Relaxed structures from a DFT study of interstitial C in SiO2 (P3221)

They can include metastable forms and reference structures, such as a clean host or a free molecule. Learned potentials proposed many of the starting structures, and made any amorphous part.

A periodic cell (CO96Si48), relaxed in HSE06:
145
Lattice="-12.4556 4.3147 0 -2.4911 -12.9442 0 7.4733 4.3147 10.9336" pbc="T T T"
Si -13.611 -6.598 0.026
Si -8.609 -6.401 0.007
Si -6.153 -2.06 0.012
Si -11.073 -1.96 0.008
O -4.723 -10.46 0.682
O -12.16 -6.427 0.687
O -7.173 -6.125 0.68
O -2.216 -6.095 0.659
O -4.722 -1.8 0.703
O -9.642 -1.664 0.693
O -12.213 2.503 0.654
O -7.228 2.465 0.691
O -2.266 -11.274 1.134
O -7.205 -2.514 1.148
O -2.241 -2.527 1.119
O -9.732 1.772 1.118
O -4.726 1.769 1.112
O -9.627 -6.886 1.16
O -4.688 -6.784 1.159
O -12.103 -2.288 1.205
Si -3.674 -10.905 1.825
Si -11.069 -6.679 1.839
Si -6.131 -6.552 1.836
Si -1.142 -6.503 1.796
Si -3.663 -2.262 1.828
Si -8.636 -2.212 1.828
Si -6.15 2.045 1.813
Si -11.163 2.069 1.797
O -6.606 -7.919 2.543
O -1.578 -7.896 2.489
O -9.189 -3.575 2.486
O -4.164 -3.613 2.545
O -11.485 -8.008 2.641
O 0.784 -3.571 2.55
O -6.626 0.702 2.558
O -1.698 0.727 2.587
O -11.027 -5.423 2.846
O -3.479 -9.686 2.857
O -6.052 -5.384 2.948
O -1.136 -5.347 2.93
O -3.528 -1.112 2.95
O 1.423 -1.04 2.859
O -6.012 3.234 2.89
O -8.493 -1.094 2.981
Si -7.574 -8.623 3.626
Si -2.549 -8.584 3.577
Si -10.119 -4.313 3.578
Si -0.157 -4.289 3.646
Si -10.098 4.322 3.641
Si -5.108 -4.291 3.664
Si -7.566 0.021 3.676
Si -2.622 -0.003 3.683
O -3.501 -7.472 4.247
O -8.528 -7.527 4.319
O -11.105 -3.255 4.287
O 1.423 1.167 4.254
O -6.032 -3.183 4.382
O -1.073 -3.202 4.403
O -8.51 1.131 4.366
O -3.589 1.073 4.386
O -1.672 -9.279 4.738
O -9.182 -5.008 4.695
O 0.786 -5.032 4.723
O -4.185 -4.995 4.784
O -6.633 -0.659 4.8
O -1.672 -0.681 4.797
O -9.31 3.603 4.838
O -4.173 3.609 4.752
Si -8.687 -6.359 5.419
Si -3.693 -6.389 5.422
Si 1.252 -6.412 5.404
Si 1.284 2.28 5.415
Si -6.167 -2.03 5.503
Si -1.182 -2.039 5.512
Si -3.72 2.247 5.483
Si -8.691 2.276 5.487
O -7.266 -6.078 6.127
O -9.754 -1.883 6.068
O 2.699 2.511 6.145
O -7.262 2.67 6.123
O -2.307 -6.131 6.199
O -4.749 -1.779 6.223
O 0.259 -1.793 6.191
O -2.306 2.492 6.21
O -4.799 -6.948 6.455
O 0.2 -6.853 6.544
O 0.203 1.785 6.505
O -7.263 6.12 6.536
O 2.754 -2.562 6.633
O -7.252 -2.473 6.616
O -2.244 -2.475 6.646
O -4.815 1.802 6.579
Si -6.191 -6.63 7.197
Si -8.724 -2.274 7.24
Si -6.247 2.104 7.243
Si -1.206 -6.593 7.282
Si 1.319 -2.271 7.312
Si -3.676 -2.227 7.341
Si -1.19 2.024 7.276
Si 3.773 2.052 7.255
O -6.886 0.736 7.805
O -4.252 4.97 7.888
O -1.669 -7.958 7.998
O 3.295 -7.956 7.966
O -4.154 -3.6 8.031
O 0.82 -3.639 7.994
O -1.631 0.648 7.991
O 3.294 0.692 7.973
O -5.956 -5.511 8.326
O 3.728 -5.395 8.333
O -1.046 -5.439 8.397
O 1.454 -1.119 8.433
O -6.078 3.171 8.437
O -1.022 3.167 8.4
O 3.907 3.204 8.376
O -3.561 -1.065 8.459
Si -7.78 0.058 8.965
Si 2.362 -8.65 9.085
Si -5.078 -4.4 9.078
Si -0.107 -4.341 9.108
Si -2.564 0.008 9.146
Si 2.379 0.01 9.114
Si -5.118 4.299 9.073
Si -0.106 4.28 9.111
O 1.433 -7.547 9.798
O -6.115 -3.395 9.797
O -1.038 -3.24 9.82
O 3.821 -3.163 9.787
O 1.432 1.107 9.817
O -6.051 5.398 9.792
O -1.068 5.363 9.813
O -3.406 1.167 9.868
O -4.139 -5.065 10.204
O 0.83 -5.032 10.224
O -1.646 -0.728 10.248
C -6.518 -0.61 10.188
O 3.329 -0.64 10.245
O 0.835 3.617 10.239
O 5.785 3.597 10.201
O -4.109 3.666 10.156
O -5.795 0.301 10.558
Si 1.316 -6.399 10.921
Si 3.81 -2.015 10.931
Si 6.28 2.238 10.909
Si -1.183 6.519 10.929

A periodic cell (CO96Si48, charge -1, net moment 1 μB), relaxed in HSE06:
145
Lattice="-12.4556 4.3147 0 -2.4911 -12.9442 0 7.4733 4.3147 10.9336" pbc="T T T"
Si -6.151 -10.707 0.019
Si -8.653 -6.403 0.036
Si -8.707 2.265 0.017
Si -13.648 -6.383 0.099
O -13.508 -3.691 0.179
O -4.723 -1.81 0.627
O -9.574 -1.73 0.592
O -4.731 -10.487 0.738
O -12.167 -6.293 0.744
O -7.23 -6.09 0.714
O -2.336 -5.957 0.698
O -12.222 2.534 0.688
O -7.274 2.524 0.714
O -4.757 -6.84 1.066
O -7.172 -2.54 1.141
O -2.254 -2.505 1.107
O -9.757 1.756 1.131
O -4.765 1.794 1.107
O -2.233 -11.272 1.219
O -9.666 -6.899 1.187
O -12.009 -2.233 1.25
Si -1.168 -6.765 1.555
Si -6.15 -6.576 1.811
Si -3.693 -2.265 1.784
Si -8.623 -2.242 1.786
Si -11.193 2.028 1.826
Si -6.186 2.063 1.812
Si -3.663 -10.931 1.872
Si -11.103 -6.653 1.875
O -6.641 -7.946 2.506
O -9.185 -3.593 2.46
O -4.204 -3.608 2.503
O 0.728 -3.631 2.507
O -6.659 0.7 2.522
O -11.56 -8 2.627
O -1.671 -7.961 2.563
O -1.687 0.662 2.58
O -1.12 -5.552 2.815
O -10.995 -5.446 2.939
O -6.019 -5.44 2.95
O -8.507 -1.111 2.933
O -3.594 -1.105 2.903
O 1.419 -1.115 2.927
O -6.032 3.216 2.929
O -3.558 -9.754 2.969
Si -0.222 -4.465 3.535
Si -7.551 -8.654 3.632
Si -2.614 -8.626 3.649
Si -10.054 -4.325 3.607
Si -5.093 -4.319 3.643
Si -7.577 -0.005 3.643
Si -2.621 -0.07 3.661
Si -10.113 4.289 3.664
O -1.133 -3.373 4.342
O 1.404 1.103 4.328
O -8.466 -7.568 4.386
O -3.575 -7.548 4.376
O -10.973 -3.281 4.399
O -6.041 -3.239 4.377
O -3.54 1.013 4.418
O -8.51 1.092 4.365
O 0.779 -5.088 4.664
O -9.056 -5.025 4.663
O -4.135 -4.998 4.748
O -1.69 -0.833 4.73
O -6.62 -0.701 4.737
O -4.099 3.565 4.704
O -1.705 -9.324 4.793
O -9.244 3.589 4.821
Si -8.62 -6.36 5.441
Si 1.298 -6.386 5.443
Si -1.207 -2.201 5.437
Si -3.665 -6.364 5.461
Si -6.17 -2.061 5.474
Si -8.67 2.246 5.482
Si -3.662 2.22 5.475
Si 1.291 2.252 5.457
O 0.231 -1.923 6.123
O 2.731 2.506 6.134
O -7.238 2.604 6.126
O -7.214 -6.051 6.158
O -2.245 -6.113 6.18
O -4.745 -1.819 6.183
O -9.753 -1.742 6.174
O -2.25 2.477 6.204
O -7.224 6.159 6.548
O -4.733 -6.781 6.599
O 0.244 -6.844 6.581
O -2.264 -2.586 6.602
O 2.747 -2.565 6.611
O -7.263 -2.465 6.587
O -4.765 1.821 6.575
O 0.252 1.775 6.597
Si -1.172 -6.57 7.291
Si -6.164 -6.525 7.285
Si -3.676 -2.262 7.309
Si 1.308 -2.27 7.275
Si -8.684 -2.191 7.301
Si -1.163 2.047 7.316
Si -6.197 2.099 7.256
Si 3.804 2.078 7.256
O -6.76 0.74 7.884
O -4.188 5.046 7.942
O -1.657 -7.921 8.023
O 3.298 -7.886 7.99
O 3.328 0.725 7.986
O -4.181 -3.589 8.068
O 0.847 -3.6 8.051
O -1.614 0.691 8.055
O 1.415 -1.038 8.316
O -6.058 -5.385 8.419
O -1.021 -5.412 8.406
O 3.896 -5.37 8.437
O -3.523 -1.065 8.377
O -6.036 3.236 8.387
O -1.037 3.236 8.399
O 3.925 3.249 8.357
Si 2.379 -8.617 9.091
Si -0.088 -4.325 9.139
Si -2.591 0.003 9.141
Si -7.671 0.139 9.097
Si 2.322 0.065 9.068
Si -5.075 4.324 9.081
Si -0.128 4.346 9.126
Si -5.153 -4.274 9.16
O 3.823 -2.983 9.649
O 1.362 1.198 9.707
O 1.434 -7.545 9.831
O -6.117 -3.175 9.832
O -6.019 5.401 9.818
O -1.08 5.461 9.796
O -1.043 -3.25 9.861
O -3.494 1.12 9.853
O -4.065 3.647 10.128
O 0.855 -5.024 10.244
O 5.804 3.602 10.184
O -4.239 -4.989 10.287
O -1.702 -0.745 10.26
O 3.17 -0.567 10.278
O 0.776 3.674 10.282
C -6.632 -0.39 10.492
Si 3.755 -1.946 10.893
Si -3.586 2.328 10.928
Si 1.296 2.28 10.906
Si 6.288 2.252 10.918

A periodic cell (CO96Si48, charge -2), relaxed in HSE06:
145
Lattice="-12.4556 4.3147 0 -2.4911 -12.9442 0 7.4733 4.3147 10.9336" pbc="T T T"
Si -6.146 -10.72 0.024
Si -8.668 -6.411 0.045
Si -11.063 -1.991 0.003
Si -8.721 2.278 0.016
Si -13.692 -6.288 0.083
O -13.352 -3.601 0.187
O -4.722 -1.804 0.623
O -9.548 -1.729 0.56
O -12.186 -6.28 0.732
O -7.25 -6.089 0.728
O -2.363 -5.979 0.712
O -12.222 2.522 0.686
O -7.287 2.537 0.716
O -4.742 -10.523 0.759
O -4.784 -6.882 1.011
O -7.162 -2.543 1.146
O -2.256 -2.506 1.099
O -9.76 1.752 1.132
O -4.784 1.783 1.092
O -2.212 -11.347 1.208
O -9.688 -6.892 1.192
O -11.948 -2.155 1.315
Si -1.136 -6.822 1.489
Si -6.144 -6.592 1.791
Si -3.689 -2.258 1.781
Si -8.626 -2.243 1.77
Si -11.197 2.022 1.83
Si -6.196 2.061 1.805
Si -3.619 -10.938 1.854
Si -11.137 -6.634 1.86
O -9.187 -3.595 2.447
O -6.645 -7.952 2.503
O -4.205 -3.59 2.513
O 0.728 -3.629 2.519
O -6.675 0.698 2.509
O -11.57 -7.984 2.629
O -1.624 -7.968 2.583
O -1.662 0.668 2.599
O -1.139 -5.558 2.8
O -5.988 -5.456 2.931
O -11.008 -5.435 2.94
O -8.514 -1.117 2.924
O -3.584 -1.091 2.888
O 1.419 -1.118 2.927
O -6.027 3.204 2.929
O -3.529 -9.765 2.962
Si -0.232 -4.492 3.522
Si -7.543 -8.667 3.631
Si -2.588 -8.632 3.634
Si -10.048 -4.329 3.599
Si -5.084 -4.328 3.64
Si -7.581 -0.016 3.635
Si -2.605 -0.067 3.659
Si -10.113 4.288 3.659
O -1.127 -3.389 4.348
O 1.403 1.087 4.346
O -8.458 -7.591 4.398
O -3.563 -7.564 4.375
O -10.928 -3.285 4.432
O -6.048 -3.268 4.388
O -3.534 1 4.427
O -8.507 1.077 4.368
O -9.036 -5.048 4.632
O 0.779 -5.102 4.659
O -4.123 -5.008 4.74
O -1.695 -0.85 4.732
O -6.61 -0.722 4.709
O -4.086 3.551 4.696
O -1.697 -9.329 4.802
O -9.23 3.58 4.803
Si -8.611 -6.369 5.435
Si -1.212 -2.219 5.44
Si -3.656 -6.376 5.453
Si 1.313 -6.378 5.457
Si -6.177 -2.074 5.472
Si -8.668 2.238 5.48
Si -3.663 2.209 5.48
Si 1.294 2.248 5.462
O 0.216 -1.926 6.142
O 2.735 2.493 6.141
O -7.241 2.593 6.128
O -7.209 -6.053 6.155
O -2.242 -6.121 6.184
O -4.749 -1.834 6.174
O -9.758 -1.706 6.214
O -2.253 2.469 6.215
O -7.218 6.161 6.543
O -4.731 -6.777 6.594
O 0.248 -6.85 6.584
O -2.276 -2.608 6.598
O 2.729 -2.565 6.591
O -7.277 -2.455 6.58
O -4.772 1.817 6.57
O 0.257 1.779 6.606
Si -1.165 -6.572 7.293
Si -6.157 -6.514 7.29
Si -3.683 -2.263 7.309
Si 1.308 -2.266 7.282
Si -8.676 -2.157 7.337
Si -1.159 2.047 7.322
Si -6.207 2.076 7.269
Si 3.813 2.073 7.261
O -6.759 0.726 7.895
O -1.651 -7.919 8.034
O 3.299 -7.875 7.988
O 3.346 0.723 8.003
O -4.177 5.058 7.95
O -4.187 -3.576 8.088
O 0.846 -3.59 8.069
O -1.588 0.687 8.06
O -3.509 -1.048 8.348
O 1.423 -1.027 8.313
O -6.059 -5.366 8.413
O -1.012 -5.412 8.405
O -6.032 3.247 8.365
O -1.036 3.244 8.397
O 3.935 3.251 8.353
O 3.918 -5.368 8.486
Si 2.387 -8.613 9.088
Si -2.585 0.006 9.137
Si 2.332 0.065 9.082
Si -5.071 4.319 9.076
Si -0.131 4.352 9.132
Si -0.082 -4.329 9.15
Si -5.183 -4.239 9.18
Si -7.628 0.139 9.185
O 3.827 -2.902 9.547
O 1.365 1.212 9.696
O 1.429 -7.555 9.83
O -6.146 -3.15 9.836
O -3.458 1.136 9.843
O -6.018 5.399 9.81
O -1.079 5.473 9.794
O -1.046 -3.27 9.882
O -4.064 3.641 10.121
O 0.86 -5.036 10.249
O -1.702 -0.76 10.249
O 5.808 3.597 10.178
O -4.263 -4.982 10.293
O 3.148 -0.554 10.314
O 0.769 3.678 10.291
C -6.71 -0.335 10.601
Si 3.758 -1.968 10.864
Si 6.291 2.247 10.913
Si 1.296 2.282 10.905

A periodic cell (CO96Si48), relaxed in DD-r2SCAN (41.7% exact exchange):
145
Lattice="-12.2604 4.2471 0 -2.4521 -12.7414 0 7.3562 4.2471 10.7833" pbc="T T T"
Si -13.377 -6.464 0.036
Si -8.458 -6.273 0.013
Si -3.595 -6.196 0.007
Si -6.045 -1.998 0.017
Si -10.891 -1.903 0.013
Si -8.503 2.199 0.004
O -4.586 -10.29 0.636
O -11.915 -6.289 0.639
O -7.015 -6.02 0.648
O -2.148 -5.965 0.635
O -7.061 2.435 0.649
O -11.973 2.473 0.619
O -4.602 -1.768 0.662
O -9.453 -1.633 0.664
O -2.158 -2.481 1.147
O -9.529 1.752 1.149
O -4.594 1.757 1.143
O -2.167 -11.088 1.177
O -9.429 -6.783 1.18
O -4.572 -6.68 1.181
O -7.05 -2.47 1.171
O -11.88 -2.261 1.22
Si -3.598 -10.755 1.809
Si -10.88 -6.593 1.813
Si -6.021 -6.47 1.819
Si -1.115 -6.422 1.774
Si -8.49 -2.194 1.811
Si -3.593 -2.245 1.81
Si -10.974 2.013 1.782
Si -6.034 1.997 1.794
O -1.588 -7.815 2.412
O -9.06 -3.555 2.425
O -11.348 -7.929 2.546
O -6.523 -7.836 2.478
O -4.119 -3.595 2.48
O 0.752 -3.567 2.473
O -6.538 0.649 2.484
O -1.693 0.667 2.508
O -3.458 -9.577 2.877
O -10.864 -5.386 2.861
O -1.132 -5.316 2.941
O 1.369 -1.077 2.884
O -5.943 3.145 2.903
O -5.976 -5.34 2.953
O -8.385 -1.108 2.982
O -3.504 -1.13 2.955
Si -2.535 -8.448 3.535
Si -9.979 -4.242 3.54
Si -7.481 -8.482 3.587
Si -5.049 -4.223 3.623
Si -0.176 -4.223 3.601
Si -7.469 0.027 3.627
Si -2.609 0.001 3.635
Si -9.966 4.255 3.596
O -8.42 -7.36 4.227
O -3.466 -7.317 4.167
O -10.957 -3.163 4.197
O 1.385 1.188 4.171
O -5.959 -3.095 4.298
O -1.076 -3.105 4.301
O -3.553 1.11 4.287
O -8.393 1.163 4.271
O -1.654 -9.089 4.709
O -9.051 -4.877 4.683
O 0.758 -4.906 4.708
O -4.129 3.605 4.739
O -4.132 -4.875 4.761
O -6.546 -0.604 4.77
O -1.672 -0.623 4.773
O -9.161 3.604 4.807
Si 1.252 -6.287 5.335
Si 1.288 2.272 5.346
Si -3.609 -6.261 5.358
Si -8.529 -6.23 5.354
Si -6.053 -1.969 5.434
Si -1.151 -1.981 5.436
Si -3.645 2.241 5.416
Si -8.532 2.276 5.412
O -9.543 -1.852 5.941
O -7.093 -5.984 6.011
O 2.717 2.482 6.026
O -7.094 2.638 6.011
O -2.203 -6.023 6.077
O 0.299 -1.757 6.07
O -4.622 -1.738 6.104
O -2.216 2.457 6.092
O -4.658 -6.83 6.426
O 0.261 -6.746 6.504
O -4.688 1.773 6.535
O 0.26 1.765 6.462
O -7.091 6.029 6.497
O 2.759 -2.505 6.572
O -7.087 -2.422 6.573
O -2.161 -2.442 6.59
Si -6.072 -6.546 7.11
Si -8.571 -2.25 7.141
Si -1.161 -6.506 7.19
Si -3.6 -2.21 7.243
Si 1.314 -2.245 7.21
Si -1.15 1.975 7.183
Si 3.736 2.006 7.164
Si -6.131 2.058 7.152
O -6.796 0.7 7.668
O 3.229 -7.86 7.831
O 3.226 0.649 7.836
O -4.197 4.855 7.754
O -1.66 -7.867 7.857
O -4.112 -3.58 7.885
O 0.797 -3.613 7.85
O -1.615 0.6 7.853
O 3.633 -5.325 8.24
O -5.893 -5.46 8.266
O -1.041 -5.387 8.328
O -1.026 3.084 8.33
O 3.827 3.125 8.305
O -3.519 -1.082 8.381
O 1.406 -1.127 8.351
O -6.005 3.098 8.359
Si -7.691 0.069 8.835
Si 2.305 -8.504 8.97
Si -5.023 -4.327 8.963
Si -0.118 -4.263 8.988
Si -2.542 0.015 9.025
Si 2.314 0.02 8.993
Si -5.062 4.242 8.956
Si -0.126 4.221 8.993
O 1.388 -7.379 9.633
O -6.038 -3.297 9.646
O 3.745 -3.061 9.628
O 1.382 1.14 9.646
O -1.073 5.326 9.649
O -5.98 5.367 9.624
O -1.037 -3.139 9.651
O -3.366 1.201 9.691
O -4.091 -4.937 10.109
O 0.811 -4.898 10.127
C -6.436 -0.566 10.058
O 3.246 -0.581 10.147
O 0.805 3.613 10.144
O 5.677 3.594 10.11
O -4.071 3.66 10.065
O -1.638 -0.668 10.155
O -5.719 0.352 10.393
Si 1.319 -6.264 10.778
Si 6.197 2.235 10.768

A periodic cell (CO96Si48, charge -1, net moment 1 μB), relaxed in DD-r2SCAN (41.7% exact exchange):
145
Lattice="-12.2604 4.2471 0 -2.4521 -12.7414 0 7.3562 4.2471 10.7833" pbc="T T T"
Si -6.038 -10.499 0.032
Si -8.504 -6.269 0.04
Si -10.873 -1.915 0.006
Si -8.555 2.255 0.03
Si -13.418 -6.268 0.11
O -13.273 -3.583 0.135
O -4.609 -1.773 0.595
O -9.386 -1.682 0.575
O -4.606 -10.304 0.706
O -11.929 -6.176 0.7
O -7.071 -5.988 0.679
O -2.26 -5.816 0.68
O -11.985 2.506 0.657
O -7.11 2.495 0.677
O -4.635 -6.722 1.103
O -2.177 -2.459 1.138
O -4.638 1.776 1.145
O -9.469 -6.794 1.202
O -7.021 -2.487 1.168
O -9.558 1.742 1.167
O -2.151 -11.082 1.253
O -11.783 -2.198 1.268
Si -1.133 -6.67 1.528
Si -10.913 -6.569 1.85
Si -6.043 -6.487 1.8
Si -8.479 -2.216 1.777
Si -3.626 -2.247 1.77
Si -11.006 1.984 1.814
Si -6.073 2.017 1.799
Si -3.593 -10.774 1.862
O -6.559 -7.855 2.449
O -9.056 -3.57 2.403
O -4.162 -3.589 2.441
O 0.697 -3.607 2.444
O -11.409 -7.916 2.547
O -1.678 -7.884 2.475
O -1.684 0.612 2.51
O -6.575 0.653 2.457
O -1.112 -5.515 2.826
O -10.834 -5.403 2.942
O -8.399 -1.123 2.946
O -3.569 -1.123 2.91
O 1.364 -1.129 2.943
O -5.963 3.132 2.94
O -3.527 -9.64 2.99
O -5.955 -5.385 2.96
Si -0.244 -4.392 3.498
Si -7.464 -8.506 3.596
Si -2.595 -8.482 3.604
Si -9.925 -4.249 3.565
Si -5.042 -4.243 3.605
Si -2.612 -0.06 3.619
Si -7.484 0.007 3.604
Si -9.98 4.232 3.621
O -1.149 -3.274 4.247
O 1.368 1.142 4.241
O -8.371 -7.391 4.288
O -3.538 -7.379 4.285
O -10.846 -3.181 4.294
O -5.972 -3.137 4.295
O -8.396 1.134 4.274
O -3.513 1.056 4.319
O 0.739 -4.953 4.656
O -8.945 -4.884 4.662
O -4.094 -4.87 4.731
O -1.693 -0.769 4.717
O -6.538 -0.634 4.722
O -4.067 3.57 4.701
O -1.685 -9.118 4.768
O -9.112 3.594 4.799
Si 1.285 -6.259 5.373
Si -8.474 -6.226 5.378
Si -3.591 -6.233 5.395
Si -1.181 -2.14 5.368
Si -6.058 -1.992 5.412
Si -3.594 2.219 5.411
Si -8.517 2.253 5.413
Si 1.294 2.258 5.389
O -7.048 -5.952 6.04
O 0.269 -1.887 6.005
O -9.549 -1.718 6.046
O 2.743 2.486 6.024
O -7.076 2.582 6.02
O -2.16 -6.003 6.068
O -4.62 -1.772 6.071
O -2.166 2.444 6.088
O 0.289 -6.732 6.54
O -4.643 1.794 6.537
O 0.302 1.764 6.546
O -7.059 6.069 6.515
O -4.608 -6.675 6.555
O -2.184 -2.545 6.557
O 2.75 -2.506 6.558
O -7.096 -2.411 6.554
Si -1.139 -6.481 7.202
Si -6.052 -6.445 7.191
Si -8.537 -2.166 7.206
Si -3.605 -2.237 7.221
Si 1.299 -2.248 7.177
Si -1.126 1.999 7.221
Si 3.76 2.037 7.172
Si -6.086 2.057 7.169
O -6.685 0.705 7.748
O -4.144 4.928 7.8
O -1.658 -7.83 7.883
O 3.231 -7.789 7.857
O -4.148 -3.561 7.928
O 0.82 -3.585 7.904
O -1.597 0.639 7.909
O 3.248 0.686 7.853
O 1.36 -1.051 8.243
O -1.026 -5.362 8.342
O -5.989 -5.342 8.347
O 3.785 -5.296 8.349
O -3.489 -1.077 8.315
O -1.047 3.15 8.331
O -5.964 3.155 8.324
O 3.842 3.172 8.296
Si 2.317 -8.465 8.981
Si -5.098 -4.21 9.043
Si -0.108 -4.246 9.02
Si -2.567 0.019 9.025
Si -7.584 0.145 8.969
Si 2.254 0.07 8.952
Si -5.023 4.271 8.968
Si -0.151 4.281 9.011
O 3.753 -2.899 9.52
O 1.312 1.216 9.559
O -5.952 5.379 9.647
O -1.087 5.409 9.646
O 1.389 -7.363 9.668
O -6.048 -3.104 9.69
O -1.048 -3.138 9.681
O -3.44 1.173 9.679
O -4.025 3.659 10.048
O 5.69 3.608 10.104
O -4.184 -4.872 10.182
O 0.818 -4.883 10.159
O -1.693 -0.674 10.174
O 3.095 -0.517 10.173
O 0.754 3.659 10.178
C -6.534 -0.363 10.349
Si 3.711 -1.877 10.764
Si 1.286 2.272 10.767
Si 6.201 2.254 10.781

A periodic cell (CO96Si48, charge -2), relaxed in DD-r2SCAN (41.7% exact exchange):
145
Lattice="-12.2604 4.2471 0 -2.4521 -12.7414 0 7.3562 4.2471 10.7833" pbc="T T T"
Si -6.037 -10.513 0.036
Si -8.519 -6.272 0.047
Si -10.878 -1.913 0.014
Si -8.57 2.269 0.024
Si -13.464 -6.18 0.079
O -13.119 -3.524 0.175
O -9.366 -1.674 0.546
O -4.609 -1.762 0.595
O -4.621 -10.35 0.724
O -11.947 -6.177 0.668
O -7.089 -5.985 0.687
O -2.28 -5.844 0.684
O -11.986 2.497 0.65
O -7.124 2.513 0.673
O -4.657 -6.763 1.052
O -2.178 -2.456 1.126
O -4.661 1.761 1.128
O -2.125 -11.155 1.24
O -9.489 -6.781 1.209
O -7.017 -2.482 1.174
O -9.561 1.747 1.167
O -11.727 -2.118 1.33
Si -1.099 -6.709 1.479
Si -3.546 -10.779 1.842
Si -10.951 -6.545 1.826
Si -6.037 -6.5 1.78
Si -8.486 -2.212 1.762
Si -3.621 -2.236 1.766
Si -11.011 1.989 1.815
Si -6.088 2.016 1.788
O -6.566 -7.858 2.444
O -9.06 -3.567 2.388
O -4.162 -3.569 2.449
O -6.6 0.653 2.439
O -11.417 -7.893 2.548
O -1.617 -7.872 2.519
O 0.701 -3.594 2.459
O -1.652 0.622 2.536
O -1.132 -5.497 2.806
O -10.86 -5.379 2.926
O -5.927 -5.397 2.94
O -8.414 -1.124 2.939
O -3.554 -1.107 2.898
O 1.361 -1.12 2.939
O -5.961 3.122 2.937
O -3.491 -9.639 2.969
Si -0.254 -4.4 3.488
Si -7.462 -8.515 3.592
Si -2.57 -8.481 3.594
Si -9.929 -4.246 3.551
Si -5.035 -4.248 3.601
Si -2.596 -0.05 3.62
Si -7.494 0.002 3.594
Si -9.983 4.242 3.614
O -8.372 -7.411 4.293
O -3.534 -7.392 4.284
O -1.147 -3.272 4.251
O -10.81 -3.173 4.318
O -5.979 -3.159 4.302
O -8.398 1.127 4.274
O -3.514 1.054 4.32
O 1.361 1.136 4.255
O -8.942 -4.905 4.629
O 0.731 -4.956 4.655
O -4.086 -4.876 4.724
O -1.706 -0.774 4.733
O -6.533 -0.647 4.692
O -4.06 3.564 4.695
O -1.69 -9.12 4.788
O -9.105 3.594 4.781
Si -8.475 -6.233 5.368
Si -3.588 -6.242 5.387
Si 1.295 -6.245 5.386
Si -1.192 -2.147 5.377
Si -6.068 -1.999 5.408
Si -3.6 2.214 5.415
Si -8.52 2.253 5.41
Si 1.29 2.256 5.397
O -7.05 -5.954 6.031
O 0.249 -1.884 6.029
O 2.741 2.475 6.032
O -7.082 2.581 6.017
O -2.163 -6.008 6.073
O -4.628 -1.778 6.062
O -9.559 -1.675 6.085
O -2.173 2.437 6.096
O -4.612 -6.67 6.548
O 0.289 -6.734 6.54
O 2.73 -2.5 6.537
O -7.114 -2.401 6.543
O -4.656 1.793 6.531
O -7.059 6.071 6.51
O -2.202 -2.565 6.555
O 0.302 1.763 6.557
Si -1.138 -6.481 7.204
Si -6.054 -6.435 7.189
Si -3.62 -2.236 7.222
Si 1.296 -2.243 7.188
Si -8.532 -2.129 7.24
Si -6.103 2.038 7.177
Si -1.128 1.998 7.227
Si 3.764 2.031 7.177
O -6.699 0.696 7.746
O -4.141 4.936 7.798
O -1.656 -7.827 7.892
O 3.226 -7.775 7.851
O 0.819 -3.578 7.92
O -4.168 -3.549 7.94
O -1.582 0.635 7.912
O 3.261 0.685 7.871
O 1.364 -1.042 8.248
O -1.022 -5.36 8.342
O -5.999 -5.33 8.339
O -3.48 -1.064 8.295
O -5.967 3.164 8.307
O -1.049 3.157 8.328
O 3.848 3.174 8.291
O 3.809 -5.294 8.4
Si 2.322 -8.458 8.974
Si -0.105 -4.248 9.032
Si -2.568 0.023 9.023
Si 2.263 0.068 8.971
Si -5.024 4.268 8.96
Si -0.156 4.286 9.014
Si -5.137 -4.18 9.056
Si -7.538 0.146 9.055
O 3.754 -2.824 9.419
O 1.316 1.226 9.557
O -5.953 5.382 9.634
O -1.09 5.418 9.645
O 1.378 -7.37 9.661
O -1.053 -3.151 9.698
O -6.092 -3.091 9.688
O -3.409 1.196 9.668
O -4.028 3.659 10.04
O 5.69 3.608 10.096
O -4.209 -4.866 10.178
O 0.818 -4.894 10.167
O -1.696 -0.681 10.166
O 3.078 -0.509 10.208
O 0.748 3.663 10.182
C -6.602 -0.312 10.447
Si 3.715 -1.904 10.733
Si 1.286 2.276 10.769
Si 6.202 2.254 10.771
